Relaxed point defects in BaZnBiAs (I4/mmm)

Each is one defect in a periodic cell, named by the atoms that it adds and removes. Nearby atoms may have rearranged, and its site needn't be the most stable one. Unless it was free, the lattice is the bulk crystal's, which may come from another functional.

One interstitial Br atom (As16Ba16Bi16BrZn16), relaxed in r2SCAN+rVV10 with the lattice free:
65
Lattice="-0.0001 8.7488 0.0894 -8.8202 -8.7491 -0.0908 -17.6432 -17.2707 23.9397" pbc="T T T"
Ba -8.755 -4.424 2.825
Ba -8.752 -0.064 2.888
Ba -4.324 -0.064 2.888
Ba -4.321 4.325 2.915
As -6.538 2.148 4.225
As -10.948 -6.643 4.283
As -6.538 -2.273 4.279
As -10.948 -2.258 4.36
Zn -8.684 -6.675 5.617
Zn -6.538 -4.451 5.686
Zn -10.949 -4.434 5.726
Zn -6.538 -0.081 5.717
Zn -4.393 2.073 5.707
Zn -10.949 -8.868 5.764
Zn -8.715 -2.271 5.773
Zn -4.362 -2.271 5.774
As -13.234 -8.813 7.013
As -13.182 -4.561 7.055
As -8.716 -4.561 7.056
As -8.664 -0.064 7.103
Ba -10.949 -6.546 8.647
Ba -6.539 2.003 8.801
Ba -13.383 -11.212 9.373
Ba -8.516 -2.462 9.463
Br -10.949 -9.502 9.571
Bi -13.146 -6.456 11.82
Bi -8.752 -6.458 11.822
Bi -10.949 -4.219 11.778
Bi -15.361 -13.011 11.929
Bi -15.359 -8.939 11.866
Bi -17.67 -10.791 12.801
Bi -13.048 -10.792 12.801
Bi -10.951 -8.579 12.878
Ba -15.359 -6.405 14.875
Ba -19.769 -14.816 15.053
Ba -15.36 -10.713 15.411
Ba -19.769 -19.398 15.553
As -17.533 -17.162 16.666
As -17.529 -12.914 16.74
As -13.19 -12.914 16.741
As -13.186 -8.413 16.756
Zn -22.028 -19.406 18.071
Zn -19.77 -17.116 18.064
Zn -22.021 -15.064 18.129
Zn -17.519 -15.064 18.13
Zn -15.36 -12.967 18.15
Zn -19.77 -12.955 18.155
Zn -17.512 -10.657 18.161
Zn -15.36 -8.401 18.183
As -19.77 -10.683 19.437
As -15.36 -10.694 19.525
As -19.77 -15.07 19.557
As -15.36 -6.321 19.707
Ba -21.973 -17.275 20.99
Ba -21.973 -12.886 21.027
Ba -17.568 -12.886 21.028
Ba -17.568 -8.526 21.08
Bi -26.237 -23.86 23.812
Bi -24.181 -21.525 23.83
Bi -21.828 -19.484 23.861
Bi -24.181 -17.445 23.887
Bi -19.771 -17.147 23.888
Bi -22.125 -15.111 23.902
Bi -19.771 -13.074 23.913
Bi -17.714 -10.735 23.951
